Relaxed structures: Fm-3m Al(111) on P42/mnm TiO2(110)

12 cells of Al(111) on 4 of TiO2(110), with [3-2-1] along [1-11]; the film is strained by −2.2% and −4.5% in the plane and +2.8% along its normal. The learned potential PET-MAD placed the film on the substrate, for up to three pairs of terminations. DFT then relaxed up to 6 Å on each side of the interface, with the rest of the substrate held and the rest of the film rigid, and the same atoms of each slab alone.

The interface (Al72O96Ti48), relaxed in r2SCAN+rVV10:
216
Lattice="2.9574 6.4877 0 -8.8722 6.4877 0 0 0 46.08" pbc="T T F"
O -8.862 6.484 6.771
O -5.905 6.484 6.771
O -2.947 6.484 6.771
O 0.01 6.484 6.771
Ti -7.375 6.491 7.832
Ti -4.418 6.491 7.832
Ti -1.461 6.491 7.832
Ti 1.497 6.491 7.832
O -1.474 2.026 7.898
O -4.43 4.46 7.904
O -1.473 4.46 7.904
O 1.485 4.46 7.904
O -7.389 8.514 7.898
O -4.431 8.514 7.898
O -1.474 8.514 7.898
O -4.43 10.948 7.904
Ti -2.954 3.245 8.226
Ti 0.003 3.245 8.226
Ti -5.911 9.732 8.226
Ti -2.954 9.732 8.226
O 0 0.003 9.309
O -5.915 6.491 9.309
O -2.957 6.491 9.309
O 0 6.491 9.309
O -2.957 3.242 10.023
O 0 3.242 10.023
O -5.915 9.73 10.023
O -2.957 9.73 10.023
Ti -8.861 6.487 11.161
Ti -5.903 6.487 11.161
Ti -2.946 6.487 11.161
Ti 0.012 6.487 11.161
O -1.479 1.298 11.27
O -4.437 5.187 11.27
O -1.48 5.187 11.27
O 1.478 5.187 11.27
O -7.394 7.786 11.27
O -4.436 7.786 11.27
O -1.479 7.786 11.27
O -4.437 11.675 11.27
Ti -1.479 3.243 11.382
Ti 1.478 3.243 11.382
Ti -4.437 9.731 11.382
Ti -1.479 9.731 11.382
O -2.957 3.244 12.557
O 0 3.244 12.557
O -5.915 9.732 12.557
O -2.957 9.732 12.557
O 0 0 13.261
O -5.915 6.488 13.261
O -2.957 6.488 13.261
O 0 6.488 13.261
O -1.479 1.974 14.531
Ti -2.957 3.244 14.531
Ti 0 3.244 14.531
O -4.436 4.514 14.531
O -1.479 4.514 14.531
O 1.479 4.514 14.531
Ti -7.394 6.488 14.531
Ti -4.436 6.488 14.531
Ti -1.479 6.488 14.531
Ti 1.479 6.488 14.531
O -7.394 8.462 14.531
O -4.436 8.462 14.531
O -1.479 8.462 14.531
Ti -5.915 9.732 14.531
Ti -2.957 9.732 14.531
O -4.436 11.001 14.531
O 0 0 15.801
O -5.915 6.488 15.801
O -2.957 6.488 15.801
O 0 6.488 15.801
O -2.957 3.244 16.505
O 0 3.244 16.505
O -5.915 9.732 16.505
O -2.957 9.732 16.505
Ti 0 0 17.775
O -1.479 1.27 17.775
Ti -4.436 3.244 17.775
Ti -1.479 3.244 17.775
Ti 1.479 3.244 17.775
O -4.436 5.218 17.775
O -1.479 5.218 17.775
O 1.479 5.218 17.775
Ti -5.915 6.488 17.775
Ti -2.957 6.488 17.775
Ti 0 6.488 17.775
O -7.394 7.758 17.775
O -4.436 7.758 17.775
O -1.479 7.758 17.775
Ti -4.436 9.732 17.775
O -4.436 11.706 17.775
O -2.957 3.244 19.045
O 0 3.244 19.045
O -5.915 9.732 19.045
O -2.957 9.732 19.045
O 0 0 19.749
O -5.915 6.488 19.749
O -2.957 6.488 19.749
O 0 6.488 19.749
Ti -2.964 3.245 20.968
Ti 0.004 3.249 20.973
O -4.436 4.524 21.045
O -1.485 4.516 21.049
O 1.474 4.521 21.032
Ti -7.391 6.494 20.976
Ti -4.441 6.487 20.972
Ti -1.483 6.491 20.959
Ti 1.488 6.484 20.965
O -7.396 8.454 21.035
O -1.481 8.451 21.044
Ti -5.915 9.731 20.985
Ti -2.958 9.735 20.997
O -1.486 1.964 21.078
O -4.425 8.458 21.068
O -4.427 11.008 21.063
O -5.907 6.513 22.343
O -5.918 12.959 22.346
O -2.941 6.473 22.36
O -0.017 6.469 22.352
O 0.03 3.249 23.023
O -5.946 9.751 23.026
O -3.012 3.25 23.052
O -2.905 9.74 23.101
Ti -1.46 3.08 24.096
Ti -0.003 6.501 24.15
Ti -2.98 6.528 24.169
Ti -5.909 6.558 24.158
Ti -4.485 9.77 24.231
Ti -5.887 12.917 24.162
Ti -4.437 3.29 24.328
Ti -7.362 9.753 24.339
O -1.475 1.235 24.44
O -4.374 11.726 24.422
O 1.443 5.233 24.493
O -4.454 5.253 24.495
O -7.435 7.771 24.463
O -4.393 7.798 24.457
O -1.47 7.767 24.522
O -1.469 5.184 24.596
O -5.864 9.798 25.596
O -2.86 3.346 25.724
O -0.126 3.258 25.706
O -3.014 9.796 25.87
Al -1.434 4.517 26.347
Al -6.091 4.703 27.212
Al -3.318 8.518 27.266
Al 0.574 2.578 27.355
Al -5.759 10.111 27.38
Al -3.565 3.103 27.454
Al -3.644 5.861 27.556
Al -8.332 6.289 27.574
Al -1.174 6.884 27.566
Al -5.888 7.401 27.573
Al -1.66 1.327 27.749
Al 0.959 5.237 27.692
Al -4.047 9.867 29.617
Al -4.56 4.453 29.776
Al -2.092 5.537 29.833
Al -6.747 6.074 29.84
Al -1.854 8.274 29.83
Al -6.51 8.803 29.849
Al -0.09 1.229 29.908
Al -2.338 2.858 29.892
Al 0.111 3.904 29.856
Al 0.368 6.618 29.947
Al -4.301 7.179 29.867
Al -6.261 11.473 29.896
Al -0.769 2.634 32.215
Al -2.987 4.256 32.215
Al -0.522 5.337 32.215
Al -5.205 5.878 32.215
Al 1.942 6.418 32.215
Al -2.74 6.959 32.215
Al -7.423 7.5 32.215
Al -0.276 8.04 32.215
Al -4.958 8.581 32.215
Al -2.494 9.662 32.215
Al -7.176 10.203 32.215
Al -4.712 11.284 32.215
Al -1.672 1.372 34.575
Al 0.792 2.454 34.575
Al -3.89 2.994 34.575
Al -1.426 4.075 34.575
Al -6.108 4.616 34.575
Al 1.039 5.157 34.575
Al -3.644 5.697 34.575
Al -8.326 6.238 34.575
Al -1.179 6.779 34.575
Al -5.862 7.319 34.575
Al -3.397 8.401 34.575
Al -5.615 10.023 34.575
Al -0.11 1.175 36.937
Al -2.328 2.797 36.937
Al 0.137 3.878 36.937
Al -4.546 4.419 36.937
Al -2.081 5.5 36.937
Al -6.764 6.041 36.937
Al 0.383 6.581 36.937
Al -4.299 7.122 36.937
Al -1.835 8.203 36.937
Al -6.518 8.744 36.937
Al -4.053 9.825 36.937
Al -6.271 11.447 36.937
Al -0.77 2.606 39.312
Al -2.988 4.228 39.312
Al -0.523 5.309 39.312
Al -5.206 5.85 39.312
Al 1.941 6.391 39.312
Al -2.742 6.931 39.312
Al -7.424 7.472 39.312
Al -0.277 8.013 39.312
Al -4.96 8.553 39.312
Al -2.495 9.635 39.312
Al -7.178 10.175 39.312
Al -4.713 11.257 39.312

The strained slab of Fm-3m Al(111) alone (Al72), relaxed in r2SCAN+rVV10:
72
Lattice="2.9574 6.4877 0 -8.8722 6.4877 0 0 0 25.6" pbc="T T F"
Al -1.685 1.454 6.885
Al 0.78 2.536 6.885
Al -3.903 3.076 6.885
Al -1.438 4.158 6.885
Al -6.121 4.698 6.885
Al 1.026 5.239 6.885
Al -3.656 5.779 6.885
Al -8.339 6.32 6.885
Al -1.192 6.861 6.885
Al -5.875 7.401 6.885
Al -3.41 8.483 6.885
Al -5.628 10.104 6.885
Al -0.102 1.234 9.237
Al -2.32 2.856 9.237
Al 0.145 3.937 9.237
Al -4.538 4.478 9.237
Al -2.073 5.559 9.237
Al -6.756 6.099 9.237
Al 0.391 6.64 9.237
Al -4.291 7.181 9.237
Al -1.827 8.262 9.237
Al -6.509 8.803 9.237
Al -4.045 9.884 9.237
Al -6.263 11.506 9.237
Al -0.769 2.67 11.616
Al 1.695 3.751 11.616
Al -2.987 4.292 11.616
Al -0.523 5.373 11.616
Al -5.205 5.914 11.616
Al 1.942 6.454 11.616
Al -2.741 6.995 11.616
Al -7.423 7.536 11.616
Al -0.276 8.076 11.616
Al -4.959 8.617 11.616
Al -2.494 9.698 11.616
Al -4.712 11.32 11.616
Al -1.673 1.409 13.976
Al 0.792 2.49 13.976
Al -3.891 3.03 13.976
Al -1.426 4.112 13.976
Al -6.109 4.652 13.976
Al 1.038 5.193 13.976
Al -3.644 5.734 13.976
Al -8.327 6.274 13.976
Al -1.18 6.815 13.976
Al -5.862 7.356 13.976
Al -3.398 8.437 13.976
Al -5.616 10.059 13.976
Al -0.11 1.211 16.339
Al -2.328 2.833 16.339
Al 0.136 3.914 16.339
Al -4.546 4.455 16.339
Al -2.082 5.536 16.339
Al -6.764 6.077 16.339
Al 0.383 6.618 16.339
Al -4.3 7.158 16.339
Al -1.835 8.24 16.339
Al -6.518 8.78 16.339
Al -4.053 9.861 16.339
Al -6.272 11.483 16.339
Al -0.771 2.643 18.713
Al 1.694 3.724 18.713
Al -2.989 4.264 18.713
Al -0.524 5.346 18.713
Al -5.207 5.886 18.713
Al 1.94 6.427 18.713
Al -2.742 6.968 18.713
Al -7.425 7.508 18.713
Al -0.278 8.049 18.713
Al -4.96 8.59 18.713
Al -2.496 9.671 18.713
Al -4.714 11.293 18.713
